Relaxed structures: Li4PbSe2I2

One point defect at a time was put into Li4PbSe2I2: Pb-on-I antisite (4-fold site); Se-on-Pb antisite. The perfect cell has 36 atoms. Its lattice was held, and the atoms relaxed.

Li4PbSe2I2 (P4/mmm), relaxed in PBE (GPAW):
{"group": "P4/mmm", "cell": {"a": 4.72, "c": 11.495}, "sites": [["I", "1a", 0, 0, 0], ["I", "1b", 0, 0, 0.5], ["Li", "4i", 0, 0.5, 0.1698], ["Pb", "1d", 0.5, 0.5, 0.5], ["Se", "2h", 0.5, 0.5, 0.2392]]}

Li4PbSe2I2 (P4/mmm), relaxed in LDA (VASP):
{"group": "P4/mmm", "cell": {"a": 4.578, "c": 11.148}, "sites": [["I", "1a", 0, 0, 0], ["I", "1b", 0, 0, 0.5], ["Li", "4i", 0, 0.5, 0.1662], ["Pb", "1d", 0.5, 0.5, 0.5], ["Se", "2h", 0.5, 0.5, 0.2377]]}

A neutral Pb-on-I antisite (4-fold site) in Li4PbSe2I2 (P4/mmm), 36-atom cell, spin-polarized, relaxed in PBE (GPAW):
{"group": "I4/mmm", "cell": {"a": 9.441, "c": 22.99}, "sites": [["I", "2b", 0, 0, 0.5], ["I", "4c", 0, 0.5, 0], ["I", "4d", 0, 0.5, 0.25], ["I", "4e", 0, 0, 0.2552], ["Li", "16n", 0, 0.2491, 0.1713], ["Li", "16n", 0, 0.2534, 0.3413], ["Pb", "2a", 0, 0, 0], ["Pb", "8h", 0.2443, 0.2443, 0], ["Se", "16m", 0.2442, 0.2442, 0.1309]]}

A neutral Pb-on-I antisite (4-fold site) in Li4PbSe2I2 (P4/mmm), 36-atom cell, spin-polarized, relaxed in LDA (VASP):
{"group": "I4/mmm", "cell": {"a": 9.157, "c": 22.296}, "sites": [["I", "2b", 0, 0, 0.5], ["I", "4c", 0, 0.5, 0], ["I", "4d", 0, 0.5, 0.25], ["I", "4e", 0, 0, 0.2565], ["Li", "16n", 0, 0.2474, 0.1737], ["Li", "16n", 0, 0.255, 0.3405], ["Pb", "2a", 0, 0, 0], ["Pb", "8h", 0.2446, 0.2446, 0], ["Se", "16m", 0.2432, 0.2432, 0.1315]]}
